Relaxed structures from a DFT study of Y on Mo's site at the 1/2⟨111⟩ screw dislocation in Mo (Im-3m)

They can include metastable forms and reference structures, such as a clean host or a free molecule. Learned potentials proposed many of the starting structures, and made any amorphous part.

The defect in the dipole's cell (Mo692Y), relaxed in PBEsol with the first 510 atoms held:
693
Lattice="26.8772 -24.396 1.3538 26.8772 24.396 -1.3538 0 0 8.1315" pbc="T T T"
Mo 27.551 21.079 -1.038
Mo 37.763 12.198 -0.619
Mo 18.612 9.994 -0.378
Mo 33.944 9.976 -0.445
Mo 33.944 14.419 -0.445
Mo 18.619 5.584 -0.28
Mo 22.465 7.778 -0.258
Mo 30.125 7.75 -0.296
Mo 26.304 9.98 -0.275
Mo 22.466 12.197 -0.3
Mo 30.128 12.197 -0.337
Mo 26.304 14.414 -0.275
Mo 22.464 16.616 -0.258
Mo 30.125 16.645 -0.294
Mo 30.104 3.303 -0.164
Mo 26.291 5.543 -0.197
Mo 26.291 18.851 -0.195
Mo 30.104 21.093 -0.162
Mo 18.591 1.157 -0.052
Mo 9.552 3.385 -0.087
Mo 22.445 3.35 -0.132
Mo 26.25 1.105 -0.048
Mo 26.25 23.29 -0.046
Mo 9.573 7.785 0.066
Mo 18.54 -3.298 0.217
Mo 14.756 -1.093 0.219
Mo 40.31 7.77 0.152
Mo 13.46 5.582 0.335
Mo 13.452 9.99 0.295
Mo 36.489 9.981 0.348
Mo 36.489 14.414 0.348
Mo 4.481 -1.073 0.375
Mo 50.574 -1.123 0.409
Mo 14.707 -5.544 0.492
Mo 8.275 1.167 0.533
Mo 17.328 7.789 0.514
Mo 32.672 7.75 0.537
Mo 32.672 12.197 0.495
Mo 32.671 16.646 0.538
Mo 4.43 3.369 0.609
Mo 21.183 9.991 0.593
Mo 28.854 9.975 0.601
Mo 25.027 12.197 0.622
Mo 21.183 14.403 0.593
Mo 28.854 14.42 0.602
Mo 10.887 -7.77 0.749
Mo 13.476 1.164 0.683
Mo 17.332 3.379 0.684
Mo 28.844 5.531 0.683
Mo 46.68 5.524 0.719
Mo 21.181 5.573 0.682
Mo 25.023 7.767 0.661
Mo 25.022 16.627 0.661
Mo 28.843 18.864 0.685
Mo 10.882 -3.336 0.824
Mo 28.804 1.088 0.845
Mo 24.998 3.333 0.777
Mo 8.274 5.585 0.841
Mo 24.997 21.062 0.779
Mo 24.946 -1.106 0.948
Mo 21.143 1.14 0.86
Mo 42.856 7.758 0.922
Mo 7.066 -5.528 0.996
Mo 17.288 -1.068 1.019
Mo 24.905 -18.852 1.096
Mo 24.905 -5.544 1.097
Mo 21.092 -3.304 1.065
Mo 12.16 3.405 1.129
Mo 12.16 7.783 1.13
Mo 39.037 9.986 1.128
Mo 32.578 -18.811 1.182
Mo 21.071 -16.646 1.194
Mo 28.732 -16.617 1.158
Mo 24.893 -14.415 1.175
Mo 21.069 -12.198 1.237
Mo 28.731 -12.198 1.2
Mo 24.893 -9.98 1.175
Mo 21.071 -7.75 1.196
Mo 28.732 -7.779 1.159
Mo 7.031 -1.067 1.238
Mo 17.253 -14.42 1.345
Mo 32.585 -14.402 1.279
Mo 17.252 -9.977 1.346
Mo 17.254 -5.528 1.26
Mo 35.217 7.758 1.334
Mo 16.033 9.992 1.327
Mo 35.216 12.198 1.302
Mo 35.217 16.638 1.335
Mo 13.438 -3.337 1.432
Mo 3.176 1.141 1.397
Mo 49.269 1.088 1.41
Mo 16.046 5.584 1.418
Mo 31.4 9.973 1.448
Mo 31.4 14.422 1.449
Mo 13.434 -12.198 1.52
Mo 13.433 -7.771 1.506
Mo 31.394 5.524 1.536
Mo 19.9 7.787 1.502
Mo 23.747 9.985 1.53
Mo 19.897 12.197 1.456
Mo 27.58 12.197 1.513
Mo 23.747 14.409 1.53
Mo 31.394 18.871 1.538
Mo 10.846 1.166 1.581
Mo 6.988 3.379 1.576
Mo 19.891 3.368 1.649
Mo 23.737 5.558 1.61
Mo 27.576 7.757 1.552
Mo 27.576 16.637 1.553
Mo 23.736 18.836 1.611
Mo 16.045 1.166 1.726
Mo 27.551 3.316 1.671
Mo 27.551 21.079 1.672
Mo 27.5 -23.273 1.845
Mo 9.613 -5.544 1.763
Mo 27.5 -1.123 1.845
Mo 23.697 1.122 1.766
Mo 23.645 -21.079 1.938
Mo 23.645 -3.317 1.94
Mo 19.838 -1.074 1.882
Mo 10.861 5.582 1.923
Mo 41.585 9.981 1.909
Mo 27.46 -18.837 2
Mo 27.46 -5.559 2.001
Mo 5.78 -3.297 2.04
Mo 9.564 -1.092 2.039
Mo 23.621 -16.638 2.058
Mo 31.297 -16.608 2.109
Mo 27.449 -14.409 2.081
Mo 23.616 -12.198 2.098
Mo 27.449 -9.986 2.081
Mo 23.62 -7.758 2.059
Mo 19.802 -5.525 2.075
Mo 15.989 -3.308 2.129
Mo 37.763 7.77 2.105
Mo 37.763 12.198 2.091
Mo 19.796 -14.423 2.162
Mo 31.3 -12.198 2.155
Mo 19.796 -9.974 2.163
Mo 1.927 -1.089 2.201
Mo 14.747 7.785 2.193
Mo 35.164 -14.403 2.285
Mo 15.981 -12.198 2.309
Mo 15.98 -7.759 2.277
Mo 51.823 1.105 2.303
Mo 5.729 1.157 2.31
Mo 14.768 3.384 2.347
Mo 18.612 9.994 2.332
Mo 33.944 9.976 2.265
Mo 33.944 14.419 2.266
Mo 47.969 3.303 2.419
Mo 18.619 5.584 2.431
Mo 30.125 7.75 2.415
Mo 26.304 9.98 2.436
Mo 22.466 12.197 2.411
Mo 30.128 12.197 2.373
Mo 26.304 14.414 2.436
Mo 30.125 16.645 2.417
Mo 12.16 -9.986 2.483
Mo 12.16 -5.555 2.483
Mo 12.159 -1.109 2.486
Mo 30.104 3.303 2.546
Mo 26.291 5.543 2.514
Mo 22.465 7.778 2.452
Mo 22.464 16.616 2.452
Mo 26.291 18.851 2.515
Mo 30.104 21.093 2.549
Mo 9.552 3.385 2.624
Mo 22.445 3.35 2.579
Mo 26.25 1.105 2.663
Mo 18.591 1.157 2.659
Mo 26.25 23.29 2.665
Mo 26.199 -21.062 2.832
Mo 8.331 -3.307 2.838
Mo 26.198 -3.333 2.834
Mo 22.392 -1.089 2.766
Mo 9.573 7.785 2.777
Mo 22.353 -18.865 2.926
Mo 30.016 -18.822 2.929
Mo 26.174 -16.628 2.949
Mo 26.174 -7.768 2.95
Mo 22.352 -5.531 2.928
Mo 18.54 -3.298 2.928
Mo 14.756 -1.093 2.93
Mo 40.31 7.77 2.862
Mo 22.342 -14.42 3.009
Mo 30.013 -14.404 3.018
Mo 26.17 -12.198 2.989
Mo 22.342 -9.975 3.01
Mo 30.013 -9.992 3.018
Mo 13.46 5.582 3.046
Mo 13.452 9.99 3.005
Mo 18.525 -16.647 3.072
Mo 33.869 -16.606 3.099
Mo 18.525 -12.198 3.116
Mo 18.525 -7.75 3.074
Mo 4.481 -1.073 3.086
Mo 50.574 -1.123 3.12
Mo 36.489 9.981 3.058
Mo 36.489 14.414 3.059
Mo 14.707 -5.544 3.203
Mo 8.275 1.167 3.243
Mo 17.328 7.789 3.224
Mo 32.672 7.75 3.247
Mo 32.672 12.197 3.205
Mo 32.671 16.646 3.249
Mo 37.745 -14.406 3.317
Mo 14.708 -9.982 3.263
Mo 4.43 3.369 3.32
Mo 21.183 9.991 3.303
Mo 28.854 9.975 3.312
Mo 25.027 12.197 3.332
Mo 21.183 14.403 3.303
Mo 28.854 14.42 3.313
Mo 13.476 1.164 3.394
Mo 17.332 3.379 3.394
Mo 28.844 5.531 3.393
Mo 46.68 5.524 3.429
Mo 21.181 5.573 3.393
Mo 25.023 7.767 3.371
Mo 25.022 16.627 3.372
Mo 28.844 18.864 3.396
Mo 10.887 -7.77 3.459
Mo 10.882 -3.336 3.535
Mo 24.998 3.333 3.488
Mo 24.997 21.062 3.489
Mo 21.143 1.14 3.571
Mo 28.804 1.088 3.556
Mo 8.274 5.585 3.552
Mo 42.856 7.758 3.633
Mo 28.753 -21.045 3.743
Mo 7.066 -5.528 3.707
Mo 17.288 -1.068 3.73
Mo 24.946 -1.106 3.658
Mo 24.905 -18.852 3.806
Mo 24.905 -5.544 3.808
Mo 21.092 -3.304 3.775
Mo 12.16 3.405 3.839
Mo 12.16 7.783 3.84
Mo 39.037 9.986 3.839
Mo 32.578 -18.811 3.893
Mo 21.071 -16.646 3.905
Mo 28.732 -16.617 3.869
Mo 24.893 -14.415 3.885
Mo 21.069 -12.198 3.948
Mo 28.731 -12.198 3.911
Mo 24.893 -9.98 3.886
Mo 21.071 -7.75 3.906
Mo 28.732 -7.779 3.869
Mo 7.031 -1.067 3.949
Mo 32.585 -14.402 3.989
Mo 17.254 -5.528 3.97
Mo 35.217 7.758 4.045
Mo 16.033 9.992 4.037
Mo 35.216 12.198 4.013
Mo 35.217 16.638 4.045
Mo 17.253 -14.42 4.055
Mo 17.253 -9.977 4.056
Mo 13.438 -3.337 4.143
Mo 3.176 1.141 4.108
Mo 49.269 1.088 4.12
Mo 16.046 5.584 4.129
Mo 13.434 -12.198 4.23
Mo 13.433 -7.771 4.217
Mo 31.394 5.524 4.246
Mo 19.9 7.787 4.213
Mo 23.747 9.985 4.24
Mo 31.4 9.973 4.158
Mo 19.897 12.197 4.166
Mo 27.58 12.197 4.223
Mo 23.747 14.409 4.24
Mo 31.4 14.422 4.159
Mo 31.394 18.871 4.248
Mo 10.846 1.166 4.292
Mo 6.988 3.379 4.286
Mo 23.737 5.558 4.321
Mo 27.576 7.757 4.262
Mo 27.576 16.637 4.264
Mo 23.736 18.836 4.321
Mo 16.045 1.166 4.437
Mo 27.551 3.316 4.381
Mo 19.891 3.368 4.359
Mo 27.551 21.079 4.383
Mo 9.613 -5.544 4.473
Mo 23.697 1.122 4.476
Mo 27.5 -23.273 4.556
Mo 23.645 -21.079 4.649
Mo 19.838 -1.074 4.593
Mo 27.5 -1.123 4.556
Mo 10.861 5.582 4.634
Mo 41.585 9.981 4.619
Mo 27.46 -18.837 4.71
Mo 27.46 -5.559 4.711
Mo 23.645 -3.317 4.651
Mo 9.564 -1.092 4.749
Mo 23.621 -16.638 4.768
Mo 31.297 -16.608 4.82
Mo 27.449 -14.409 4.792
Mo 23.616 -12.198 4.809
Mo 27.449 -9.986 4.792
Mo 23.62 -7.758 4.77
Mo 19.802 -5.525 4.785
Mo 5.78 -3.298 4.751
Mo 15.989 -3.308 4.839
Mo 37.763 7.77 4.815
Mo 37.763 12.198 4.802
Mo 19.796 -14.423 4.873
Mo 31.3 -12.198 4.865
Mo 19.796 -9.974 4.874
Mo 1.927 -1.089 4.911
Mo 14.747 7.785 4.903
Mo 35.164 -14.403 4.996
Mo 15.981 -12.198 5.019
Mo 15.98 -7.759 4.987
Mo 51.823 1.105 5.013
Mo 5.729 1.157 5.021
Mo 18.612 9.994 5.043
Mo 33.944 9.976 4.976
Mo 33.944 14.419 4.976
Mo 47.969 3.303 5.129
Mo 14.768 3.384 5.058
Mo 18.619 5.584 5.141
Mo 30.125 7.75 5.125
Mo 26.304 9.98 5.146
Mo 22.466 12.197 5.121
Mo 30.128 12.197 5.084
Mo 26.304 14.414 5.146
Mo 30.125 16.645 5.127
Mo 12.16 -9.986 5.193
Mo 12.16 -5.555 5.193
Mo 12.159 -1.109 5.196
Mo 26.291 5.543 5.224
Mo 22.465 7.778 5.163
Mo 22.464 16.616 5.163
Mo 26.291 18.851 5.226
Mo 30.104 3.303 5.257
Mo 9.552 3.385 5.334
Mo 22.445 3.35 5.289
Mo 30.104 21.093 5.259
Mo 26.25 1.105 5.373
Mo 18.591 1.157 5.369
Mo 26.25 23.29 5.375
Mo 26.199 -21.062 5.543
Mo 8.331 -3.307 5.549
Mo 26.198 -3.333 5.544
Mo 22.392 -1.089 5.476
Mo 9.573 7.785 5.487
Mo 22.353 -18.865 5.636
Mo 30.016 -18.822 5.64
Mo 22.352 -5.531 5.639
Mo 18.54 -3.298 5.638
Mo 14.756 -1.093 5.64
Mo 40.31 7.77 5.573
Mo 26.174 -16.628 5.66
Mo 22.342 -14.42 5.719
Mo 30.013 -14.404 5.729
Mo 26.17 -12.198 5.7
Mo 22.342 -9.975 5.72
Mo 30.013 -9.992 5.729
Mo 26.174 -7.768 5.661
Mo 13.452 9.99 5.716
Mo 18.525 -16.647 5.783
Mo 33.869 -16.606 5.809
Mo 18.525 -12.198 5.827
Mo 18.525 -7.75 5.785
Mo 4.481 -1.073 5.796
Mo 50.574 -1.123 5.83
Mo 13.46 5.582 5.756
Mo 36.489 9.981 5.769
Mo 36.489 14.414 5.769
Mo 14.707 -5.544 5.913
Mo 17.328 7.789 5.935
Mo 32.672 12.197 5.916
Mo 37.745 -14.406 6.027
Mo 14.708 -9.982 5.973
Mo 8.275 1.167 5.954
Mo 4.43 3.369 6.03
Mo 32.672 7.75 5.958
Mo 21.183 9.991 6.014
Mo 28.854 9.975 6.022
Mo 25.027 12.197 6.043
Mo 21.183 14.403 6.014
Mo 28.854 14.42 6.024
Mo 32.671 16.646 5.96
Mo 13.476 1.164 6.105
Mo 17.332 3.379 6.105
Mo 28.844 5.531 6.104
Mo 46.68 5.524 6.14
Mo 21.181 5.573 6.103
Mo 25.023 7.767 6.082
Mo 25.022 16.627 6.083
Mo 28.844 18.864 6.107
Mo 10.887 -7.77 6.17
Mo 10.882 -3.336 6.245
Mo 24.998 3.333 6.198
Mo 24.997 21.062 6.2
Mo 21.143 1.14 6.281
Mo 28.804 1.088 6.266
Mo 8.274 5.585 6.262
Mo 42.856 7.758 6.343
Mo 7.066 -5.528 6.417
Mo 17.288 -1.068 6.44
Mo 24.946 -1.106 6.369
Mo 28.753 -21.045 6.454
Mo 24.905 -18.852 6.517
Mo 24.905 -5.544 6.518
Mo 21.092 -3.304 6.486
Mo 39.037 9.986 6.549
Mo 32.578 -18.811 6.603
Mo 21.071 -16.646 6.615
Mo 28.732 -16.617 6.579
Mo 24.893 -14.415 6.596
Mo 28.731 -12.198 6.621
Mo 24.893 -9.98 6.596
Mo 21.071 -7.75 6.617
Mo 28.732 -7.779 6.58
Mo 12.16 3.405 6.55
Mo 12.16 7.783 6.551
Mo 32.585 -14.402 6.7
Mo 21.069 -12.198 6.658
Mo 17.254 -5.528 6.681
Mo 7.031 -1.067 6.659
Mo 16.033 9.992 6.748
Mo 35.216 12.198 6.724
Mo 17.253 -14.42 6.766
Mo 17.253 -9.977 6.767
Mo 3.176 1.141 6.819
Mo 49.269 1.088 6.83
Mo 16.046 5.584 6.839
Mo 35.217 7.758 6.756
Mo 35.217 16.638 6.756
Mo 13.434 -12.198 6.941
Mo 13.433 -7.771 6.927
Mo 13.438 -3.337 6.854
Mo 19.9 7.787 6.924
Mo 31.4 9.973 6.869
Mo 19.897 12.197 6.877
Mo 27.58 12.197 6.934
Mo 31.4 14.422 6.87
Mo 10.846 1.166 7.003
Mo 6.988 3.379 6.997
Mo 31.394 5.524 6.957
Mo 23.737 5.558 7.032
Mo 27.576 7.757 6.973
Mo 23.747 9.985 6.951
Mo 23.747 14.409 6.951
Mo 27.576 16.637 6.974
Mo 23.736 18.836 7.032
Mo 31.394 18.871 6.959
Mo 16.045 1.166 7.148
Mo 27.551 3.316 7.092
Mo 19.891 3.368 7.07
Mo 9.613 -5.544 7.184
Mo 23.697 1.122 7.187
Mo 27.5 -23.273 7.266
Mo 19.838 -1.074 7.304
Mo 27.5 -1.123 7.266
Mo 10.861 5.582 7.345
Mo 41.585 9.981 7.329
Mo 23.645 -21.079 7.359
Mo 27.46 -18.837 7.421
Mo 27.46 -5.559 7.421
Mo 23.645 -3.317 7.361
Mo 23.621 -16.638 7.479
Mo 31.297 -16.608 7.53
Mo 27.449 -14.409 7.502
Mo 23.616 -12.198 7.519
Mo 27.449 -9.986 7.502
Mo 23.62 -7.758 7.48
Mo 19.802 -5.525 7.496
Mo 5.78 -3.297 7.462
Mo 15.989 -3.308 7.55
Mo 9.564 -1.092 7.46
Mo 37.763 7.77 7.526
Mo 19.796 -14.423 7.583
Mo 31.3 -12.198 7.575
Mo 19.796 -9.974 7.584
Mo 1.927 -1.089 7.622
Mo 14.747 7.785 7.614
Mo 35.164 -14.403 7.705
Mo 15.981 -12.198 7.729
Mo 15.98 -7.759 7.698
Mo 51.823 1.105 7.724
Mo 5.729 1.157 7.732
Mo 47.969 3.303 7.84
Mo 14.768 3.384 7.769
Mo 12.16 -9.986 7.904
Mo 12.16 -5.555 7.904
Mo 12.159 -1.109 7.907
Mo 22.392 -1.089 8.187
Mo 26.199 -21.062 8.253
Mo 22.353 -18.865 8.346
Mo 22.352 -5.531 8.349
Mo 8.33 -3.307 8.26
Mo 26.198 -3.333 8.254
Mo 30.016 -18.822 8.35
Mo 26.174 -16.628 8.37
Mo 22.342 -14.42 8.429
Mo 30.013 -14.404 8.439
Mo 26.17 -12.198 8.41
Mo 22.342 -9.975 8.43
Mo 30.013 -9.992 8.439
Mo 26.174 -7.768 8.371
Mo 18.525 -16.647 8.493
Mo 33.869 -16.606 8.519
Mo 18.525 -12.198 8.537
Mo 18.525 -7.75 8.495
Mo 37.745 -14.406 8.737
Mo 14.708 -9.982 8.684
Mo 28.753 -21.045 9.164
Mo 14.743 12.194 -0.547
Mo 18.615 14.397 -0.374
Mo 44.134 5.533 -0.091
Mo 37.605 -0.984 0.083
Mo 40.318 3.347 0.081
Mo 33.84 -3.383 0.204
Mo 46.771 -3.37 0.302
Mo 42.947 -1.156 0.401
Mo 36.49 5.547 0.405
Mo 46.721 1.075 0.533
Mo 17.323 12.195 0.469
Mo 37.743 -9.995 0.602
Mo 37.711 -5.64 0.578
Mo 36.424 1.125 0.658
Mo 32.65 3.303 0.677
Mo 21.184 18.82 0.686
Mo 41.637 -7.8 0.85
Mo 42.871 3.316 0.782
Mo 32.596 -1.155 0.939
Mo 28.75 -3.35 1.029
Mo 45.503 -5.59 1.083
Mo 41.71 -3.38 1.053
Mo 39.056 1.138 1.135
Mo 39.036 5.558 1.13
Mo 32.567 -5.589 1.169
Mo 36.39 -3.389 1.235
Mo 49.324 -3.351 1.224
Mo 32.581 -9.999 1.273
Mo 45.475 -1.157 1.318
Mo 16.038 14.394 1.332
Mo 36.455 -12.202 1.447
Mo 36.444 -7.788 1.399
Mo 35.194 3.325 1.479
Mo 19.903 16.605 1.507
Mo 41.642 1.11 1.603
Mo 45.42 3.301 1.577
Mo 40.331 -9.998 1.651
Mo 40.359 -5.604 1.712
Mo 31.356 1.075 1.723
Mo 44.212 -7.799 1.876
Mo 35.131 -1.165 1.861
Mo 41.584 5.548 1.853
Mo 31.297 -3.369 1.954
Mo 31.292 -7.791 2.104
Mo 44.214 -3.387 2.052
Mo 35.125 -5.597 2.177
Mo 40.38 -1.146 2.155
Mo 48.023 -1.141 2.219
Mo 37.754 3.337 2.175
Mo 14.742 12.193 2.162
Mo 35.157 -10.004 2.279
Mo 33.943 5.529 2.347
Mo 18.617 14.397 2.336
Mo 44.17 1.072 2.39
Mo 39.037 -12.201 2.483
Mo 39.044 -7.8 2.487
Mo 39.075 -3.445 2.589
Mo 33.906 1.075 2.574
Mo 44.132 5.53 2.619
Mo 30.05 -1.139 2.745
Mo 42.945 -5.605 2.797
Mo 37.72 -1.166 2.806
Mo 40.316 3.339 2.796
Mo 30.011 -5.575 2.923
Mo 33.849 -3.382 2.908
Mo 46.775 -3.371 3.012
Mo 33.875 -12.2 3.14
Mo 33.862 -7.8 3.083
Mo 42.927 -1.157 3.116
Mo 36.491 5.548 3.116
Mo 46.718 1.075 3.243
Mo 17.322 12.195 3.181
Mo 37.74 -9.996 3.309
Mo 37.719 -5.612 3.256
Mo 36.447 1.088 3.366
Mo 32.652 3.301 3.389
Mo 21.186 18.819 3.398
Mo 42.868 3.312 3.492
Mo 41.633 -7.797 3.558
Mo 32.6 -1.157 3.65
Mo 41.681 -3.394 3.744
Mo 28.749 -3.35 3.74
Mo 45.504 -5.589 3.791
Mo 39.037 1.104 3.837
Mo 39.036 5.556 3.839
Mo 32.569 -5.588 3.882
Mo 36.392 -3.393 3.927
Mo 49.324 -3.35 3.935
Mo 32.58 -9.999 3.985
Mo 45.474 -1.157 4.024
Mo 16.04 14.392 4.041
Mo 36.44 -7.796 4.116
Mo 36.455 -12.203 4.159
Mo 35.205 3.312 4.184
Mo 19.904 16.604 4.217
Mo 41.627 1.086 4.307
Mo 45.422 3.301 4.286
Mo 40.333 -9.996 4.365
Mo 40.354 -5.613 4.416
Mo 31.356 1.076 4.431
Mo 44.211 -7.8 4.591
Mo 35.147 -1.156 4.558
Mo 41.583 5.548 4.561
Mo 31.298 -3.37 4.663
Mo 31.293 -7.79 4.814
Mo 44.224 -3.382 4.765
Mo 35.128 -5.604 4.876
Mo 40.353 -1.167 4.866
Mo 48.024 -1.14 4.93
Mo 37.758 3.34 4.88
Mo 14.742 12.194 4.874
Mo 35.159 -10.001 4.989
Mo 18.615 14.397 5.048
Mo 38.999 -3.446 5.084
Mo 44.168 1.075 5.1
Mo 33.942 5.53 5.057
Mo 39.037 -12.201 5.192
Mo 39.03 -7.8 5.186
Mo 33.903 1.073 5.285
Mo 44.131 5.529 5.329
Mo 42.948 -5.597 5.495
Mo 30.052 -1.14 5.456
Mo 37.693 -1.146 5.517
Mo 40.32 3.337 5.501
Mo 30.012 -5.576 5.635
Mo 33.859 -3.387 5.621
Mo 46.776 -3.37 5.72
Mo 33.86 -7.798 5.797
Mo 42.943 -1.165 5.813
Mo 36.489 5.548 5.824
Mo 33.874 -12.2 5.851
Mo 17.323 12.193 5.891
Mo 37.743 -9.998 6.024
Mo 37.714 -5.604 5.961
Mo 46.718 1.075 5.952
Mo 36.432 1.111 6.071
Mo 32.653 3.301 6.098
Mo 21.184 18.82 6.108
Mo 42.88 3.325 6.196
Mo 41.63 -7.788 6.274
Mo 41.683 -3.389 6.437
Mo 32.599 -1.157 6.356
Mo 45.506 -5.59 6.504
Mo 28.749 -3.35 6.45
Mo 39.018 1.138 6.539
Mo 39.037 5.558 6.548
Mo 32.57 -5.589 6.591
Mo 36.364 -3.379 6.618
Mo 49.323 -3.351 6.646
Mo 32.582 -9.998 6.695
Mo 45.478 -1.156 6.735
Mo 36.437 -7.799 6.823
Mo 16.036 14.399 6.752
Mo 36.455 -12.201 6.869
Mo 35.202 3.317 6.893
Mo 19.905 16.604 6.928
Mo 41.651 1.124 7.016
Mo 45.424 3.302 6.998
Mo 40.331 -9.995 7.073
Mo 40.361 -5.641 7.096
Mo 31.352 1.076 7.141
Mo 44.212 -7.797 7.298
Mo 35.128 -1.155 7.272
Mo 41.584 5.547 7.272
Mo 31.302 -3.37 7.372
Mo 31.291 -7.791 7.525
Mo 44.233 -3.383 7.469
Mo 35.134 -5.592 7.593
Mo 48.025 -1.141 7.641
Mo 40.468 -0.984 7.589
Mo 37.755 3.348 7.595
Mo 35.161 -9.997 7.7
Mo 44.179 1.075 7.811
Mo 33.94 5.533 7.768
Mo 39.037 -12.202 7.903
Mo 39.037 -7.799 7.902
Y 39.037 -3.293 7.902
Mo 33.895 1.075 7.995
Mo 42.939 -5.593 8.211
Mo 30.05 -1.14 8.166
Mo 30.012 -5.575 8.345
Mo 33.861 -7.796 8.507
Mo 33.873 -12.202 8.562
